Relaxed structures: P6422 TaSi2(0001) on I4/mcm Cr5B3(101)

6 cells of TaSi2(0001) on 4 of Cr5B3(101), with [11-20] along [1-3-1]; the film is strained by +4.3% and −1.5% in the plane and −0.3% along its normal. The learned potential PET-MAD placed the film on the substrate, for up to three pairs of terminations. DFT then relaxed up to 6 Å on each side of the interface, with the rest of the substrate held and the rest of the film rigid, and the same atoms of each slab alone.

The interface (60 B, 100 Cr, 72 Si and 36 Ta atoms), relaxed in r2SCAN+rVV10:
268
Lattice="8.1065 5.6114 0 -5.4044 11.2228 0 0 0 38.4" pbc="T T F"
Cr 1 1.423 7.382
Cr -1.702 7.034 7.382
Cr 3.702 7.034 7.382
Cr 1 12.646 7.382
B 2.708 2.552 7.721
B 0.006 8.163 7.721
B 5.41 8.163 7.721
B 2.708 13.774 7.721
Cr 1.054 3.882 7.976
Cr -1.648 9.494 7.976
Cr 3.757 9.494 7.976
Cr 1.054 15.105 7.976
B 2.098 5.748 8.1
B 7.502 5.748 8.1
B -0.604 11.359 8.1
B 4.8 11.359 8.1
Cr -1.808 4.319 8.597
Cr 3.596 4.319 8.597
Cr 0.003 6.105 8.565
Cr 5.408 6.105 8.565
Cr -4.51 9.931 8.597
Cr 0.894 9.931 8.597
Cr -2.699 11.716 8.565
Cr 2.706 11.716 8.565
Cr -0.9 2.149 8.832
Cr -3.603 7.761 8.832
Cr 1.802 7.761 8.832
Cr -0.9 13.372 8.832
B 0.652 0.722 9.262
B -2.05 6.333 9.262
B 3.354 6.333 9.262
B 0.652 11.944 9.262
Cr 1.739 2.607 9.64
Cr -0.963 8.218 9.64
Cr 4.441 8.218 9.64
Cr 1.739 13.83 9.64
B -0.024 3.925 9.871
B 5.381 3.925 9.871
B -2.726 9.537 9.871
B 2.679 9.537 9.871
Cr 1.784 5.234 10.206
Cr 7.188 5.234 10.206
Cr -0.919 10.845 10.206
Cr 4.486 10.846 10.206
B 0.628 7.018 10.49
B 6.032 7.018 10.49
B -2.075 12.629 10.49
B 3.33 12.629 10.49
Cr -0.923 5.625 10.924
Cr 4.481 5.625 10.924
Cr -3.625 11.237 10.924
Cr 1.779 11.237 10.924
Cr -0.008 1.718 11.074
Cr -2.711 7.329 11.074
Cr 2.694 7.329 11.074
Cr -0.008 12.941 11.074
Cr 3.623 3.427 11.188
Cr 0.921 9.038 11.188
Cr 6.326 9.038 11.188
Cr 3.623 14.65 11.188
B 2.063 2.018 11.636
B -0.639 7.629 11.636
B 4.766 7.629 11.636
B 2.064 13.241 11.636
Cr 0.922 3.845 11.933
Cr -1.78 9.456 11.933
Cr 3.625 9.456 11.933
Cr 0.922 15.068 11.933
B 2.708 5.173 12.239
B 0.006 10.785 12.239
B 5.41 10.785 12.239
B 2.708 16.396 12.239
Cr 0.926 6.504 12.564
Cr 6.331 6.504 12.564
Cr -1.776 12.115 12.564
Cr 3.629 12.115 12.564
B -0.638 2.702 12.868
B -3.34 8.313 12.868
B 2.064 8.313 12.868
B -0.638 13.925 12.868
Cr 0.926 1.302 13.308
Cr -1.776 6.913 13.308
Cr 3.629 6.913 13.308
Cr 0.926 12.524 13.308
Cr 2.702 3.009 13.427
Cr 0 8.62 13.427
Cr 5.404 8.62 13.427
Cr 2.702 14.232 13.427
Cr -0.921 4.716 13.537
Cr 4.477 4.715 13.56
Cr -3.631 10.33 13.577
Cr 1.777 10.327 13.552
B 0.639 3.307 13.981
B -2.067 8.938 13.999
B 3.336 8.928 13.984
B 0.637 14.543 13.987
Cr 1.785 5.109 14.292
Cr 7.189 5.116 14.315
Cr -0.924 10.727 14.308
Cr 4.485 10.725 14.28
B 0.012 6.474 14.61
B 5.4 6.467 14.61
B -2.699 12.072 14.625
B 2.703 12.087 14.59
Cr -0.932 2.181 14.922
Cr -3.623 7.821 14.941
Cr 1.781 7.802 14.925
Cr -0.925 13.415 14.935
B 6.041 9.595 15.24
B 3.339 3.98 15.267
B 0.641 9.61 15.252
B 3.346 15.22 15.298
Cr 1.769 2.581 15.67
Cr -0.008 4.328 15.747
Cr -0.926 8.22 15.67
Cr 4.459 8.206 15.664
Cr 1.777 13.833 15.658
Cr 5.4 4.281 15.816
Cr 2.704 9.915 15.803
Cr -1.771 6.021 15.858
Cr 3.615 6.013 15.896
Cr -2.694 9.903 15.874
Cr 0.94 11.629 15.902
Cr -4.467 11.627 15.953
B 2.082 4.608 16.366
B 4.778 10.203 16.353
B -0.595 10.251 16.397
B 2.094 15.847 16.417
Cr 3.66 12.007 16.59
Cr 0.938 6.42 16.685
Cr 6.289 6.416 16.675
Cr -1.767 12.025 16.682
B -0.041 2.137 16.954
B -2.673 7.81 16.976
B 2.674 7.812 16.974
B -0.024 13.367 16.98
Cr 3.575 3.452 17.333
Cr 0.93 9.11 17.27
Cr 6.316 9.111 17.285
Cr 3.607 14.742 17.384
B -0.648 5.298 17.586
B 4.695 5.258 17.617
B 2.074 10.919 17.639
B -3.359 10.909 17.767
Cr 0.807 3.896 17.856
Cr -2.628 5.722 18.021
Cr 3.591 9.614 18.047
Cr 0.871 15.11 17.98
Cr -1.693 9.597 18.057
Cr 1.831 12.944 18.072
Cr -0.066 0.219 18.199
Cr 1.746 1.744 18.227
Cr 2.695 5.73 18.151
Cr -0.945 7.3 18.245
Cr 4.39 7.309 18.185
Cr 0.11 11.36 18.211
B 3.581 12.002 18.645
B 0.624 5.839 18.705
B 5.942 5.821 18.678
B -1.998 11.666 18.733
Si -1.345 3.86 19.743
Si 4.338 4.481 19.732
Ta 0.973 8.872 19.998
Si 2.124 11.301 20.027
Si 3.359 13.732 19.962
Ta -3.58 10.625 20.133
Si -2.284 13.219 20.143
Si 0.228 1.844 20.151
Ta 1.527 4.228 20.236
Si -2.042 8.438 20.159
Ta 0.476 13.492 20.233
Si 1.771 15.951 20.16
Si 2.75 6.764 20.257
Si 4.007 9.018 20.253
Si -0.802 10.929 20.274
Si -0.283 6.454 20.366
Ta 5.743 7.071 20.412
Ta 5.021 11.591 20.375
Ta 3.726 3.227 22.321
Si 1.52 10.068 22.322
Si -3 11.983 22.342
Si 0.908 2.878 22.38
Ta -0.829 5.098 22.43
Si 2.024 5.48 22.39
Si 4.944 5.664 22.402
Ta 7.733 6.046 22.409
Si 0.485 7.616 22.364
Si -4.088 9.384 22.371
Ta -1.285 9.727 22.425
Si 0 12.186 22.401
Ta 2.755 12.537 22.372
Si 1.072 14.787 22.38
Si -2.557 7.332 22.457
Ta 3.26 7.897 22.488
Si 6.044 8.316 22.539
Si 4.488 10.292 22.451
Si 2.252 3.014 24.54
Ta -1.032 7.421 24.539
Ta -1.507 12.089 24.522
Si -0.254 14.64 24.544
Ta 2.547 14.899 24.536
Ta -0.539 2.766 24.573
Si -2.271 4.893 24.587
Si 0.67 5.303 24.553
Ta 3.474 5.568 24.553
Si 6.279 5.813 24.559
Si 1.763 7.674 24.593
Si 4.719 8.1 24.609
Si -2.768 9.546 24.557
Si 0.209 9.976 24.554
Ta 2.987 10.222 24.551
Si -4.29 11.846 24.554
Si 1.319 12.357 24.553
Si 4.21 12.758 24.568
Si 0.303 1.668 26.745
Si -1.484 3.827 26.748
Si 4.357 4.474 26.745
Si -0.147 6.344 26.745
Si 2.57 6.632 26.748
Si -1.934 8.503 26.748
Si 3.906 9.15 26.745
Si -0.597 11.02 26.745
Si 2.119 11.309 26.748
Si -2.384 13.179 26.748
Si 3.456 13.826 26.745
Si 1.669 15.985 26.748
Ta 1.437 4.149 26.756
Ta 5.49 6.955 26.756
Ta 0.987 8.825 26.756
Ta -3.517 10.696 26.756
Ta 5.04 11.631 26.756
Ta 0.536 13.501 26.756
Si 0.879 2.862 28.901
Ta 3.687 3.214 28.935
Ta -0.816 5.085 28.935
Si 1.997 5.439 28.902
Si 4.932 5.668 28.901
Ta 7.74 6.02 28.935
Si -2.506 7.31 28.902
Si 0.428 7.538 28.901
Ta 3.237 7.89 28.935
Si 6.051 8.245 28.902
Si -4.075 9.409 28.901
Ta -1.267 9.761 28.935
Si 1.547 10.116 28.902
Si 4.482 10.344 28.901
Si -2.957 11.986 28.902
Si -0.022 12.214 28.901
Ta 2.786 12.566 28.935
Si 1.097 14.792 28.902
Ta -0.588 2.753 30.956
Ta 3.466 5.558 30.956
Ta -1.038 7.429 30.956
Ta 3.015 10.235 30.956
Ta -1.488 12.105 30.956
Ta 2.565 14.911 30.956
Si 2.157 3.066 31.1
Si -2.347 4.937 31.1
Si 0.712 5.25 31.096
Si 6.21 5.872 31.1
Si 1.706 7.743 31.1
Si 4.765 8.056 31.096
Si -2.797 9.613 31.1
Si 0.261 9.926 31.096
Si -4.242 11.797 31.096
Si 1.256 12.419 31.1
Si 4.314 12.732 31.096
Si -0.189 14.603 31.096

The strained slab of P6422 TaSi2(0001) alone (72 Si and 36 Ta atoms), relaxed in r2SCAN+rVV10:
108
Lattice="8.1065 5.6114 0 -5.4044 11.2228 0 0 0 24" pbc="T T F"
Si 0.103 1.653 6.449
Si -1.301 3.87 6.449
Si 4.132 4.446 6.441
Si -0.381 6.32 6.443
Si 2.776 6.681 6.442
Si -1.743 8.551 6.444
Si 3.691 9.129 6.446
Si -0.8 11.003 6.449
Si 2.292 11.351 6.448
Si 3.224 13.8 6.439
Si 1.872 16.038 6.44
Si -2.209 13.218 6.451
Ta 1.42 4.17 6.633
Ta 5.486 6.965 6.633
Ta 0.972 8.83 6.633
Ta -3.524 10.704 6.633
Ta 5.015 11.647 6.633
Ta 0.515 13.52 6.633
Si 0.885 2.854 8.708
Si 1.962 5.474 8.709
Si 4.937 5.658 8.706
Si -2.543 7.343 8.707
Si 0.433 7.526 8.709
Si 6.015 8.278 8.709
Si -4.071 9.397 8.707
Si 1.51 10.146 8.707
Si 4.486 10.334 8.708
Si -2.992 12.018 8.709
Si -0.018 12.205 8.708
Si 1.062 14.826 8.707
Ta 3.673 3.228 8.779
Ta -0.831 5.097 8.78
Ta 7.729 6.034 8.779
Ta 3.225 7.904 8.78
Ta -1.279 9.774 8.779
Ta 2.772 12.579 8.779
Ta -0.604 2.76 10.881
Si 2.192 3.019 10.896
Si -2.312 4.889 10.896
Si 0.654 5.305 10.895
Ta 3.45 5.566 10.881
Si 6.245 5.825 10.895
Ta -1.055 7.435 10.881
Si 1.741 7.695 10.896
Si 4.707 8.111 10.896
Si -2.763 9.565 10.895
Si 0.203 9.981 10.896
Ta 2.998 10.241 10.881
Si -4.3 11.852 10.896
Ta -1.505 12.112 10.882
Si 1.291 12.371 10.896
Si 4.256 12.787 10.895
Si -0.247 14.657 10.895
Ta 2.548 14.918 10.881
Si 0.289 1.68 13.078
Si -1.498 3.839 13.082
Ta 1.423 4.161 13.089
Si 4.342 4.486 13.078
Si -0.161 6.357 13.078
Si 2.555 6.645 13.082
Ta 5.476 6.967 13.089
Si -1.948 8.515 13.082
Ta 0.972 8.838 13.089
Si 3.892 9.162 13.078
Ta -3.531 10.708 13.089
Si -0.612 11.033 13.078
Si 2.105 11.321 13.082
Ta 5.026 11.643 13.089
Si -2.399 13.192 13.082
Ta 0.522 13.514 13.089
Si 3.442 13.838 13.078
Si 1.655 15.997 13.082
Si 0.864 2.874 15.235
Si 1.983 5.452 15.236
Si 4.918 5.68 15.235
Si -2.521 7.322 15.236
Si 0.414 7.551 15.235
Si 6.036 8.258 15.236
Si -4.09 9.421 15.235
Si 1.533 10.128 15.236
Si 4.467 10.356 15.235
Si -2.971 11.998 15.236
Si -0.036 12.227 15.235
Si 1.082 14.804 15.236
Ta 3.673 3.227 15.269
Ta -0.831 5.097 15.269
Ta 7.726 6.032 15.269
Ta 3.222 7.903 15.269
Ta -1.281 9.773 15.269
Ta 2.772 12.579 15.269
Ta -0.602 2.765 17.29
Ta 3.451 5.571 17.29
Ta -1.052 7.441 17.29
Ta 3.001 10.247 17.29
Ta -1.503 12.117 17.29
Ta 2.55 14.923 17.29
Si 2.142 3.079 17.434
Si -2.361 4.949 17.434
Si 0.697 5.263 17.43
Si 6.196 5.885 17.434
Si 1.692 7.755 17.434
Si 4.75 8.069 17.43
Si -2.812 9.626 17.434
Si 0.247 9.939 17.43
Si -4.257 11.809 17.43
Si 1.242 12.431 17.434
Si 4.3 12.745 17.43
Si -0.204 14.615 17.43

The interface (60 B, 100 Cr, 72 Si and 36 Ta atoms), relaxed in r2SCAN+rVV10:
268
Lattice="8.1065 5.6114 0 -5.4044 11.2228 0 0 0 38.4" pbc="T T F"
B 2.807 2.636 7.459
B 0.105 8.248 7.459
B 5.51 8.248 7.459
B 2.807 13.859 7.459
Cr 1.097 3.908 7.622
Cr -1.605 9.519 7.622
Cr 3.799 9.519 7.622
Cr 1.097 15.13 7.622
B 2.083 5.729 7.801
B 7.487 5.729 7.801
B -0.619 11.34 7.801
B 4.785 11.34 7.801
Cr -1.805 4.357 8.306
Cr 3.599 4.357 8.306
Cr 0.059 6.052 8.271
Cr 5.464 6.052 8.271
Cr -4.507 9.968 8.306
Cr 0.897 9.968 8.306
Cr -2.643 11.664 8.271
Cr 2.762 11.664 8.271
Cr -0.966 2.131 8.562
Cr -3.668 7.743 8.562
Cr 1.736 7.743 8.562
Cr -0.966 13.354 8.562
B 0.666 0.782 8.73
B -2.036 6.394 8.73
B 3.368 6.394 8.73
B 0.666 12.005 8.73
Cr 1.755 2.588 9.246
Cr -0.947 8.199 9.246
Cr 4.458 8.199 9.246
Cr 1.755 13.811 9.246
B -0.014 3.92 9.515
B 5.391 3.92 9.515
B -2.716 9.532 9.515
B 2.688 9.532 9.515
Cr 1.781 5.237 9.874
Cr 7.186 5.237 9.874
Cr -0.921 10.849 9.874
Cr 4.484 10.849 9.874
B 0.621 7.01 10.16
B 6.026 7.01 10.16
B -2.081 12.621 10.16
B 3.323 12.621 10.16
Cr -0.948 5.637 10.557
Cr 4.457 5.637 10.557
Cr -3.65 11.249 10.557
Cr 1.754 11.249 10.557
Cr 0.003 1.706 10.707
Cr -2.699 7.317 10.707
Cr 2.705 7.317 10.707
Cr 0.003 12.928 10.707
Cr 3.623 3.433 10.838
Cr 0.921 9.044 10.838
Cr 6.325 9.044 10.838
Cr 3.623 14.656 10.838
B 2.062 2.021 11.276
B -0.641 7.632 11.276
B 4.764 7.632 11.276
B 2.062 13.243 11.276
Cr 0.922 3.844 11.571
Cr -1.78 9.456 11.571
Cr 3.624 9.456 11.571
Cr 0.922 15.067 11.571
B 2.707 5.176 11.89
B 0.005 10.787 11.89
B 5.409 10.787 11.89
B 2.707 16.398 11.89
Cr 0.924 6.507 12.215
Cr 6.328 6.507 12.215
Cr -1.778 12.119 12.215
Cr 3.626 12.119 12.215
B -0.638 2.702 12.513
B -3.34 8.313 12.513
B 2.064 8.313 12.513
B -0.638 13.925 12.513
Cr 0.926 1.302 12.954
Cr -1.776 6.913 12.954
Cr 3.629 6.913 12.954
Cr 0.926 12.524 12.954
Cr 2.702 3.009 13.072
Cr 0 8.62 13.072
Cr 5.404 8.62 13.072
Cr 2.702 14.232 13.072
Cr -0.926 4.716 13.191
Cr 4.478 4.716 13.191
Cr -3.629 10.328 13.191
Cr 1.776 10.328 13.191
B 0.634 3.312 13.636
B -2.068 8.933 13.626
B 3.346 8.922 13.628
B 0.64 14.54 13.651
Cr 1.775 5.118 13.946
Cr -0.931 10.739 13.93
Cr 7.178 5.11 13.976
Cr 4.479 10.731 13.95
B 5.402 6.446 14.284
B -0.011 6.456 14.259
B -2.718 12.068 14.269
B 2.715 12.075 14.286
Cr -0.943 2.172 14.561
Cr -3.64 7.796 14.563
Cr 1.773 7.793 14.554
Cr -0.924 13.408 14.574
B 3.348 3.995 14.89
B 0.647 9.62 14.857
B 6.036 9.616 14.888
B 3.334 15.215 14.919
Cr 1.783 2.598 15.302
Cr -0.904 8.226 15.275
Cr 4.489 8.198 15.318
Cr 1.789 13.82 15.344
Cr -2.704 9.926 15.446
Cr 2.711 9.939 15.4
Cr -0.012 4.289 15.458
Cr 5.412 4.283 15.504
Cr 0.952 11.623 15.549
Cr -1.783 6.012 15.602
Cr 3.639 5.977 15.599
Cr -4.484 11.587 15.614
B 2.068 4.608 16.005
B -0.621 10.259 15.965
B 4.792 10.261 16.044
B 2.078 15.832 16.102
Cr 0.892 6.369 16.277
Cr 6.291 6.356 16.337
Cr -1.791 12.018 16.294
Cr 3.666 12.027 16.373
B 0.02 2.139 16.505
B 2.712 7.696 16.547
B -2.658 7.871 16.454
B 0.04 13.355 16.605
Cr 0.912 9.13 16.904
Cr 6.297 9.069 16.939
Cr 3.595 3.47 16.968
Cr 3.615 14.674 16.997
B -0.69 5.268 17.341
B -3.37 10.864 17.337
B 2.067 10.878 17.284
B 4.708 5.236 17.422
Cr 3.554 9.449 17.495
Cr 0.908 3.842 17.593
Cr -1.726 9.541 17.573
Cr -0.864 7.356 17.69
Cr 1.74 1.682 17.841
Cr 0.021 11.246 17.799
Cr 0.92 15.084 17.77
Cr 2.639 5.61 17.87
Cr 4.409 7.269 17.988
Cr 1.807 12.852 17.957
Cr 2.712 16.757 18.066
Cr 5.444 10.967 18.154
Cr 7.039 7.649 18.311
B -2.106 11.525 18.35
B 0.597 5.856 18.366
Cr -3.365 7.532 18.379
Cr 1.687 7.694 18.389
B 5.951 5.843 18.479
B 3.318 11.318 18.519
Cr -1.011 13.341 18.455
Si 0.292 9.169 19.409
Si -1.562 4.069 19.929
Ta 4.289 4.753 19.875
Si -3.614 11.095 19.934
Si 1.266 4.607 19.986
Si 2.831 2.418 20.088
Si 7.012 5.162 20.142
Si -2.125 8.881 20.055
Ta 3.722 9.427 20.084
Si 1.924 11.538 20.054
Si 0.575 13.802 20.054
Ta 3.216 14.227 20.055
Ta -0.59 6.633 20.164
Si 2.775 6.92 20.186
Si 5.439 7.304 20.153
Ta 0.259 2.072 20.267
Ta -0.883 11.303 20.253
Si 4.803 11.819 20.318
Si 3.623 3.554 22.242
Si 2.709 12.837 22.237
Si -0.93 5.342 22.322
Ta 1.884 5.741 22.337
Si 4.687 6.051 22.271
Si 7.682 6.314 22.335
Si 0.188 7.949 22.262
Si 3.106 8.201 22.288
Si -4.303 9.815 22.289
Ta 1.401 10.396 22.311
Si 4.186 10.69 22.34
Ta -3.056 12.283 22.318
Si -0.27 12.656 22.334
Ta 1.019 15.078 22.292
Si 0.622 3.348 22.383
Ta -2.608 7.57 22.367
Ta 5.948 8.538 22.364
Si -1.361 9.992 22.352
Ta 2.15 3.407 24.446
Ta 6.172 6.197 24.442
Ta 1.221 12.735 24.435
Si 0.891 0.841 24.479
Si -0.688 3.128 24.493
Si 4.933 3.65 24.455
Ta -2.408 5.248 24.463
Si 0.413 5.524 24.475
Si 3.373 5.94 24.465
Si -1.129 7.801 24.466
Ta 1.658 8.046 24.454
Si 4.46 8.303 24.472
Ta -2.851 9.933 24.463
Si -0.031 10.191 24.477
Si 2.864 10.604 24.48
Si -1.599 12.485 24.472
Si 3.993 12.983 24.469
Si 2.472 15.294 24.456
Si 3.007 2.307 26.649
Si -1.497 4.178 26.649
Si 7.06 5.113 26.649
Si 2.556 6.983 26.649
Si -1.947 8.854 26.649
Si 2.106 11.659 26.649
Ta 0.087 1.982 26.66
Si 1.22 4.466 26.653
Ta 4.14 4.788 26.66
Ta -0.363 6.659 26.66
Si 5.273 7.272 26.653
Si 0.769 9.142 26.653
Ta 3.69 9.464 26.66
Si -3.734 11.013 26.653
Ta -0.814 11.335 26.66
Si 4.823 11.948 26.653
Si 0.319 13.818 26.653
Ta 3.24 14.14 26.66
Si 0.647 3.273 28.807
Si 3.582 3.501 28.806
Si -0.922 5.372 28.806
Ta 1.887 5.724 28.84
Si 4.7 6.079 28.807
Si 7.635 6.307 28.806
Ta -2.617 7.594 28.84
Si 0.197 7.949 28.807
Si 3.132 8.177 28.806
Ta 5.94 8.53 28.84
Si -4.307 9.819 28.807
Si -1.372 10.048 28.806
Ta 1.437 10.4 28.84
Si 4.25 10.755 28.807
Ta -3.067 12.271 28.84
Si -0.254 12.625 28.807
Si 2.681 12.854 28.806
Ta 0.986 15.076 28.84
Ta 2.116 3.392 30.861
Ta -2.388 5.262 30.861
Ta 6.169 6.197 30.861
Ta 1.665 8.068 30.861
Ta -2.838 9.938 30.861
Ta 1.215 12.744 30.861
Si 0.807 0.9 31.005
Si -0.638 3.084 31
Si 4.86 3.706 31.005
Si 0.356 5.576 31.005
Si 3.415 5.889 31
Si -1.089 7.76 31
Si 4.41 8.382 31.005
Si -0.094 10.252 31.005
Si 2.964 10.566 31
Si -1.539 12.436 31
Si 3.959 13.058 31.005
Si 2.514 15.242 31

The interface (60 B, 100 Cr, 72 Si and 36 Ta atoms), relaxed in r2SCAN+rVV10:
268
Lattice="8.1065 5.6114 0 -5.4044 11.2228 0 0 0 38.4" pbc="T T F"
Cr 1.744 2.648 7.491
Cr -0.958 8.259 7.491
Cr 4.446 8.259 7.491
Cr 1.744 13.871 7.491
B 0.645 4.439 7.581
B 6.05 4.439 7.581
B -2.057 10.05 7.581
B 3.348 10.05 7.581
Cr -0.822 2.998 8.193
Cr 2.654 4.586 8.189
Cr -3.524 8.609 8.193
Cr 1.88 8.609 8.193
Cr -0.048 10.197 8.189
Cr 5.356 10.197 8.189
Cr -0.822 14.221 8.193
Cr 2.654 15.809 8.189
Cr 0.954 6.455 8.373
Cr 6.358 6.455 8.373
Cr -1.748 12.067 8.373
Cr 3.656 12.067 8.373
B -0.676 5.104 8.465
B 4.728 5.104 8.465
B -3.378 10.715 8.465
B 2.026 10.715 8.465
Cr 0.922 1.318 9.002
Cr -1.78 6.929 9.002
Cr 3.624 6.929 9.002
Cr 0.922 12.541 9.002
B 2.731 2.587 9.372
B 0.028 8.198 9.372
B 5.433 8.198 9.372
B 2.731 13.81 9.372
Cr 0.922 3.935 9.679
Cr -1.78 9.546 9.679
Cr 3.624 9.546 9.679
Cr 0.922 15.158 9.679
B 2.088 5.728 9.949
B 7.492 5.728 9.949
B -0.614 11.34 9.949
B 4.79 11.34 9.949
Cr -1.744 4.347 10.359
Cr 3.66 4.347 10.359
Cr -4.446 9.958 10.359
Cr 0.958 9.958 10.359
Cr 0.004 6.028 10.472
Cr 5.409 6.028 10.472
Cr -2.698 11.639 10.472
Cr 2.707 11.639 10.472
Cr -0.913 2.138 10.647
Cr -3.616 7.749 10.647
Cr 1.789 7.749 10.647
Cr -0.913 13.361 10.647
B 0.648 0.727 11.056
B -2.054 6.338 11.056
B 3.35 6.338 11.056
B 0.648 11.95 11.056
Cr 1.778 2.539 11.372
Cr -0.924 8.15 11.372
Cr 4.481 8.15 11.372
Cr 1.778 13.762 11.372
B 0.001 3.88 11.692
B 5.405 3.88 11.692
B -2.701 9.491 11.692
B 2.703 9.491 11.692
Cr 1.781 5.211 12.008
Cr 7.186 5.211 12.008
Cr -0.921 10.822 12.008
Cr 4.484 10.822 12.008
B 0.638 7.012 12.309
B 6.042 7.012 12.309
B -2.064 12.623 12.309
B 3.34 12.623 12.309
Cr -0.926 5.612 12.749
Cr 4.478 5.612 12.749
Cr -3.629 11.223 12.749
Cr 1.776 11.223 12.749
Cr 0 1.708 12.868
Cr -2.702 7.319 12.868
Cr 2.702 7.319 12.868
Cr 0 12.931 12.868
Cr 3.629 3.415 12.987
Cr 0.926 9.027 12.987
Cr 6.331 9.027 12.987
Cr 3.629 14.638 12.987
B 2.064 2.015 13.427
B -0.638 7.626 13.427
B 4.766 7.626 13.427
B 2.064 13.238 13.427
Cr -1.757 9.45 13.729
Cr 3.645 9.444 13.746
Cr 0.927 15.069 13.732
Cr 0.927 3.83 13.757
B 2.7 5.161 14.077
B 0.011 10.784 14.071
B 5.42 10.765 14.076
B 2.73 16.397 14.069
Cr 0.932 6.497 14.348
Cr 6.335 6.495 14.38
Cr -1.771 12.113 14.368
Cr 3.627 12.089 14.354
B -3.321 8.35 14.614
B -0.625 2.704 14.695
B 2.071 8.314 14.657
B -0.634 13.942 14.652
Cr 0.93 1.324 15.14
Cr -1.789 6.926 15.086
Cr 3.63 6.913 15.11
Cr 0.925 12.546 15.106
Cr -0.01 8.638 15.229
Cr 2.704 14.265 15.201
Cr 2.691 3.013 15.256
Cr 5.418 8.595 15.278
Cr -0.932 4.691 15.423
Cr 4.464 4.714 15.381
Cr -3.601 10.336 15.408
Cr 1.775 10.306 15.381
B 3.342 8.92 15.803
B -2.091 8.966 15.818
B 0.652 14.57 15.797
B 0.619 3.344 15.88
Cr 7.232 5.093 16.122
Cr -0.91 10.705 16.123
Cr 4.522 10.674 16.143
Cr 1.742 5.112 16.153
B -0.056 6.528 16.28
B 5.394 6.421 16.433
B 2.709 12.023 16.416
B -2.688 12.085 16.391
Cr -3.683 7.786 16.531
Cr -0.914 2.155 16.735
Cr 1.772 7.797 16.684
Cr -0.919 13.45 16.669
B 3.345 4.018 17.124
B 0.67 9.577 17.126
B 3.443 15.165 17.123
B 6.088 9.532 17.233
Cr -0.968 8.186 17.4
Cr 1.819 13.806 17.431
Cr 1.816 2.562 17.491
Cr 4.448 8.132 17.471
Cr -1.817 6.015 17.615
Cr 2.719 9.868 17.644
Cr 5.41 4.319 17.663
Cr -4.44 11.582 17.701
Cr 0.916 11.649 17.68
Cr 3.538 6.067 17.778
Cr -0.011 4.117 17.982
Cr -2.653 9.822 18.035
B 2.049 4.577 18.238
Cr 0.759 6.362 18.169
B -2.946 7.731 18.247
B -0.49 10.172 18.226
B 2.213 15.731 18.215
B 4.82 10.051 18.29
Cr 3.696 11.835 18.343
Cr -1.561 12.047 18.263
Cr 6.396 6.273 18.355
B 0.013 13.573 18.538
B -0.011 2.039 18.645
B 2.048 8 18.798
Si 3.568 3.345 19.26
Ta 6.167 8.568 19.894
Si -0.802 5.448 19.992
Si 4.786 5.872 19.971
Si 0.28 7.956 20.027
Si -4.205 9.823 19.958
Si 2.637 12.887 20.045
Si 1.036 3.326 20.063
Si 3.576 8.167 20.054
Si -1.236 10.037 20.122
Ta 1.605 10.324 20.064
Ta -3.086 12.276 20.145
Ta 1.131 15.041 20.106
Ta 2.134 5.772 20.216
Si 7.821 6.203 20.18
Ta -2.371 7.606 20.24
Si 4.611 10.788 20.185
Si 0.127 12.479 20.172
Si 3.101 2.351 22.238
Si -1.384 4.186 22.208
Si 5.625 7.26 22.2
Ta 0.296 1.982 22.298
Si 1.577 4.421 22.307
Ta 4.33 4.788 22.294
Si 7.081 5.113 22.321
Si -2.947 6.287 22.342
Ta -0.153 6.647 22.305
Si 2.643 7.07 22.324
Si 1.102 9.091 22.273
Ta 3.885 9.481 22.296
Si -3.43 10.947 22.301
Ta -0.643 11.318 22.324
Si 2.184 11.665 22.254
Si 0.584 13.774 22.3
Ta 3.431 14.111 22.277
Si -1.91 8.911 22.354
Si 1.769 2.185 24.431
Ta 0.061 4.315 24.422
Ta 4.137 7.127 24.416
Si 6.908 7.374 24.425
Ta -0.384 8.992 24.434
Si 2.421 9.25 24.446
Si 5.381 9.666 24.431
Ta -4.911 10.851 24.428
Si 0.857 11.534 24.446
Ta 3.648 11.789 24.433
Ta -0.858 13.657 24.44
Si 1.955 13.918 24.443
Si 2.882 4.581 24.455
Si 5.775 4.991 24.451
Si -1.616 6.436 24.463
Si 1.312 6.867 24.457
Si -3.228 8.722 24.463
Si -2.112 11.111 24.46
Si 0.951 3.234 26.628
Si 3.667 3.522 26.631
Si -0.836 5.393 26.631
Ta 2.084 5.715 26.638
Si 5.004 6.039 26.628
Si 7.721 6.328 26.631
Ta -2.419 7.585 26.638
Si 0.5 7.91 26.628
Si 3.217 8.198 26.631
Ta 6.138 8.521 26.638
Si -4.003 9.78 26.628
Si -1.287 10.069 26.631
Ta 1.634 10.391 26.638
Si 4.554 10.716 26.628
Ta -2.87 12.261 26.638
Si 0.05 12.586 26.628
Si 2.767 12.874 26.631
Ta 1.184 15.067 26.638
Ta 0.281 1.974 28.818
Si 3.095 2.329 28.785
Si -1.409 4.199 28.785
Si 1.526 4.428 28.784
Ta 4.334 4.78 28.818
Si 7.148 5.135 28.785
Si -2.978 6.298 28.784
Ta -0.169 6.651 28.818
Si 2.644 7.005 28.785
Si 5.579 7.234 28.784
Si -1.859 8.876 28.785
Si 1.076 9.104 28.784
Ta 3.884 9.456 28.818
Si -3.428 10.975 28.784
Ta -0.619 11.327 28.818
Si 2.194 11.681 28.785
Si 0.625 13.78 28.784
Ta 3.434 14.133 28.818
Ta 0.06 4.319 30.839
Ta 4.113 7.124 30.839
Ta -0.391 8.995 30.839
Ta -4.894 10.865 30.839
Ta 3.662 11.8 30.839
Ta -0.841 13.671 30.839
Si 1.809 2.14 30.979
Si 2.804 4.632 30.983
Si 5.862 4.946 30.979
Si -1.7 6.503 30.983
Si 1.359 6.816 30.979
Si 6.857 7.438 30.983
Si -3.145 8.687 30.979
Si 2.353 9.309 30.983
Si 5.412 9.622 30.979
Si -2.15 11.179 30.983
Si 0.908 11.492 30.979
Si 1.903 13.985 30.983
